Relaxed crystal structures

LiSbF6 (Fm-3m), relaxed in r2SCAN:
{"group": "Fm-3m", "cell": {"a": 7.802}, "sites": [["Li", "4a", 0, 0, 0], ["Sb", "4b", 0.5, 0.5, 0.5], ["F", "24e", 0.2578, 0, 0]]}

LiTaF6 (Fm-3m), relaxed in PBEsol:
{"group": "Fm-3m", "cell": {"a": 7.868}, "sites": [["Li", "4a", 0, 0, 0], ["Ta", "4b", 0.5, 0.5, 0.5], ["F", "24e", 0.2577, 0, 0]]}

KTaF6 (Fm-3m), relaxed in PBEsol:
{"group": "Fm-3m", "cell": {"a": 9.104}, "sites": [["K", "4a", 0, 0, 0], ["Ta", "4b", 0.5, 0.5, 0.5], ["F", "24e", 0.2904, 0, 0]]}

ZnSnF6 (Fm-3m), relaxed in PBEsol:
{"group": "Fm-3m", "cell": {"a": 7.971}, "sites": [["Zn", "4a", 0, 0, 0], ["Sn", "4b", 0.5, 0.5, 0.5], ["F", "24e", 0.2522, 0, 0]]}

MgSnF6 (Fm-3m), relaxed in PBEsol:
{"group": "Fm-3m", "cell": {"a": 7.91}, "sites": [["Mg", "4a", 0, 0, 0], ["Sn", "4b", 0.5, 0.5, 0.5], ["F", "24e", 0.2508, 0, 0]]}
